Relaxed structures from a DFT study of the aqueous equilibrium [Hg(H2O)6]²⁺ + C2H8N2 ⇌ [Hg(C2H8N2)(H2O)4]²⁺ + 2 H2O; ligand, in any protonation state: ethylenediamine

They can include metastable forms and fragments. Learned potentials proposed many of the starting structures.

A dissolved species (2 C, 12 H, 1 Hg, 2 N and 2 O atoms, charge +2, singlet), relaxed in B3LYP-D4 in a continuum of water:
19
pbc="F F F"
Hg 0.737 1.866 -0.836
N -0.799 -1.271 1.058
C 0.677 -1.052 1.028
C 1.286 -1.173 -0.355
N 0.806 -0.172 -1.354
H -1.068 -2.15 0.594
H -1.317 -0.479 0.602
H 0.867 -0.066 1.475
H 1.139 -1.814 1.669
H 1.097 -2.173 -0.775
H 2.371 -1.043 -0.25
H -0.139 -0.413 -1.677
H 1.401 -0.243 -2.189
O 0.808 3.819 -0.427
O -1.875 1.039 -0.128
H -1.134 -1.329 2.029
H -0.057 4.062 -0.056
H -2.471 0.953 -0.89
H -2.33 1.64 0.482

A dissolved species (2 C, 10 H, 1 Hg, 2 N and 1 O atoms, charge +2, singlet), relaxed in B3LYP-D4 in a continuum of water:
16
pbc="F F F"
Hg -1.159 0.624 2.002
N 0.309 -1.337 -1.495
C 0.042 0.119 -1.285
C 0.961 0.762 -0.265
N 0.732 0.335 1.148
H 0.104 -1.905 -0.66
H 1.291 -1.513 -1.756
H -1.019 0.221 -1.015
H 0.203 0.613 -2.251
H 0.805 1.847 -0.311
H 2.014 0.555 -0.507
H 0.975 -0.657 1.276
H 1.39 0.848 1.749
O -2.911 0.996 2.865
H -0.278 -1.707 -2.255
H -3.46 0.201 2.759

A dissolved species (2 C, 14 H, 1 Hg, 2 N and 3 O atoms, charge +2, singlet), relaxed in B3LYP-D4 in a continuum of water:
22
pbc="F F F"
Hg -0.03 -0.126 0.974
N -0.581 1.314 -0.734
C 0.153 0.86 -1.932
C 0.127 -0.664 -2.05
N 0.723 -1.3 -0.86
H -1.593 1.289 -0.884
H -0.333 2.274 -0.483
H -0.281 1.298 -2.844
H 1.192 1.212 -1.844
H -0.912 -1.016 -2.137
H 0.666 -0.96 -2.963
H 0.458 -2.284 -0.787
H 1.745 -1.261 -0.888
O 2.146 1.11 1.621
O -0.064 -0.382 3.223
O -2.289 -1.317 1.304
H -2.343 -2.031 0.647
H 0.265 0.418 3.669
H 2.861 0.738 1.079
H 2.059 2.026 1.309
H -2.989 -0.696 1.044
H -0.978 -0.502 3.536

A dissolved species (2 C, 12 H, 1 Hg, 2 N and 2 O atoms, charge +2, singlet), relaxed in B3LYP-D4 in a continuum of water:
19
pbc="F F F"
Hg -0.039 -1.069 0.066
N 0.742 0.73 1.248
C 0.266 1.942 0.553
C -1.182 1.778 0.088
N -1.324 0.614 -0.809
H 1.763 0.698 1.296
H 0.389 0.683 2.207
H 0.331 2.818 1.216
H 0.922 2.114 -0.313
H -1.5 2.7 -0.421
H -1.84 1.618 0.955
H -0.992 0.826 -1.754
H -2.298 0.314 -0.887
O 1.479 -1.983 -1.611
O -0.39 -3.254 0.519
H -0.282 -3.44 1.469
H 1.281 -1.586 -2.477
H 2.39 -1.708 -1.416
H 0.284 -3.796 0.07

A dissolved species with 12 outer waters (2 C, 36 H, 1 Hg, 2 N and 14 O atoms, charge +2, singlet), relaxed in B3LYP-D4 in a continuum of water:
55
pbc="F F F"
Hg 1.926 1.937 -0.255
N 1.384 -1.408 1.671
C 2.737 -1.111 1.135
C 2.795 -1.038 -0.38
N 1.914 -0.014 -0.999
H 0.927 -2.203 1.176
H 0.755 -0.576 1.599
H 3.077 -0.17 1.594
H 3.415 -1.91 1.464
H 2.523 -2.01 -0.82
H 3.832 -0.817 -0.665
H 0.923 -0.339 -0.988
H 2.155 0.043 -2.009
O 2.07 3.832 0.361
O -0.131 0.946 1.384
H 1.447 -1.652 2.683
H 1.155 4.129 0.565
H -0.925 0.814 0.835
H -0.408 1.605 2.058
O -1.418 3.166 -1.381
H -0.609 2.984 -1.884
H -1.119 3.686 -0.595
O 1.673 -2.003 4.446
H 0.931 -1.687 4.986
H 1.733 -2.95 4.648
O -4.638 0.009 -1.792
H -5.357 0.658 -1.855
H -5.051 -0.772 -1.39
O -3.624 1.854 1.978
H -3.237 1.462 1.156
H -3.97 1.099 2.479
O -1.325 2.912 2.927
H -2.23 2.557 2.718
H -1.32 3.129 3.871
O -0.03 -3.365 0.151
H -0.577 -4.085 0.499
H 0.447 -3.732 -0.637
O 1.241 -4.128 -2.136
H 0.955 -3.395 -2.733
H 2.203 -4.034 -2.064
O 0.289 -1.966 -3.586
H -0.357 -2.137 -4.288
H -0.22 -1.586 -2.826
O -0.603 4.526 0.867
H -0.883 5.446 0.985
H -0.892 4.042 1.681
O 2.332 -0.133 -3.848
H 3.146 -0.6 -4.089
H 1.623 -0.819 -3.887
O -0.722 -1.08 -1.249
H -1.393 -0.442 -0.912
H -0.702 -1.854 -0.644
O -2.47 0.881 -0.351
H -2.134 1.706 -0.79
H -3.265 0.597 -0.864

A dissolved species with 12 outer waters (2 C, 38 H, 1 Hg, 2 N and 15 O atoms, charge +2, singlet), relaxed in B3LYP-D4 in a continuum of water:
58
pbc="F F F"
Hg 0.489 0.418 0.295
N -0.341 2.176 -0.969
C 0.365 2.15 -2.26
C 0.514 0.717 -2.77
N 1.232 -0.129 -1.8
H -1.347 2.009 -1.09
H -0.215 3.067 -0.487
H -0.174 2.742 -3.017
H 1.359 2.601 -2.121
H -0.479 0.273 -2.931
H 1.04 0.732 -3.737
H 1.037 -1.119 -1.97
H 2.243 0.013 -1.846
O 2.689 1.693 0.916
O 0.404 -0.222 2.404
O -1.608 -1.147 -0.205
H -1.24 -1.706 -0.93
H 1.059 0.32 2.942
H 3.371 1.202 0.39
H 2.599 2.593 0.525
H -2.2 -0.463 -0.609
H -0.514 -0.071 2.774
O -3.226 1.929 1.598
H -4.096 2.167 1.951
H -2.885 1.23 2.204
O 3.599 -2.349 -1.012
H 2.816 -2.788 -0.602
H 3.448 -2.416 -1.966
O -3.102 0.973 -0.978
H -3.982 0.899 -1.411
H -3.265 1.325 -0.069
O -2.422 -2.444 1.974
H -3.23 -2.966 1.867
H -2.231 -2.028 1.088
O 0.302 -3.024 2.349
H -0.676 -3.034 2.258
H 0.499 -2.067 2.441
O 1.415 -3.706 0
H 1.005 -3.476 0.881
H 1.618 -4.653 0.044
O -5.585 0.779 -2.235
H -5.615 1.27 -3.071
H -5.828 -0.128 -2.48
O -2.125 -0.049 3.19
H -2.38 -0.954 2.875
H -2.305 -0.03 4.142
O -0.234 -2.754 -1.949
H -0.644 -3.447 -2.487
H 0.33 -3.223 -1.284
O 4.494 0.177 -0.421
H 4.135 -0.722 -0.629
H 4.794 0.532 -1.271
O 2.222 4.239 -0.018
H 2.808 4.91 0.367
H 2.317 4.354 -0.977
O 2.229 1.295 3.53
H 2.947 0.82 3.974
H 2.568 1.512 2.624

A dissolved species with 12 outer waters (2 C, 40 H, 1 Hg, 2 N and 16 O atoms, charge +2, singlet), relaxed in B3LYP-D4 in a continuum of water:
61
pbc="F F F"
Hg 0.283 -0.174 -0.359
N 2.58 0.224 -0.296
C 3.198 -0.492 -1.422
C 2.364 -0.361 -2.699
N 1.007 -0.886 -2.506
H 2.973 -0.081 0.6
H 2.723 1.234 -0.365
H 3.282 -1.554 -1.143
H 4.213 -0.114 -1.62
H 2.887 -0.886 -3.515
H 2.283 0.7 -2.98
H 0.366 -0.566 -3.239
H 0.991 -1.909 -2.516
O 0.035 -2.578 0.452
O -2.033 -0.212 -1.089
O -0.326 0.222 2.017
O -0.328 2.345 -0.345
H 0.874 -2.736 0.96
H -0.689 -2.525 1.116
H -2.673 -0.285 -0.34
H -2.176 -0.989 -1.688
H -1.044 0.905 1.988
H -0.77 -0.603 2.319
H -0.567 2.518 -1.277
H 0.529 2.789 -0.132
O 3.521 -0.595 2.473
H 3.012 0.205 2.754
H 4.405 -0.507 2.857
O -2.223 2.104 1.589
H -1.637 2.381 0.845
H -2.332 2.881 2.187
O -2.186 -2.2 -2.912
H -1.511 -2.866 -2.616
H -3.007 -2.692 -3.058
O 1.88 1.551 2.85
H 1.759 1.948 3.726
H 1.044 1.053 2.66
O -1.683 1.927 -2.769
H -1.97 1.221 -2.141
H -2.473 2.462 -2.937
O -1.19 -0.176 -4.618
H -1.383 0.625 -4.086
H -1.601 -0.906 -4.107
O -2.605 4.21 3.325
H -2.777 5.055 2.879
H -1.836 4.387 3.89
O -3.601 -0.179 1.138
H -3.262 0.72 1.376
H -4.566 -0.11 1.092
O -1.928 -2.005 2.301
H -2.252 -2.471 3.085
H -2.677 -1.457 1.964
O 2.066 3.203 0.622
H 2.035 2.709 1.476
H 2.185 4.134 0.864
O 2.39 -2.96 1.711
H 2.792 -2.127 2.057
H 2.345 -3.559 2.471
O -0.214 -3.779 -1.959
H -0.369 -4.732 -1.882
H -0.136 -3.442 -1.03
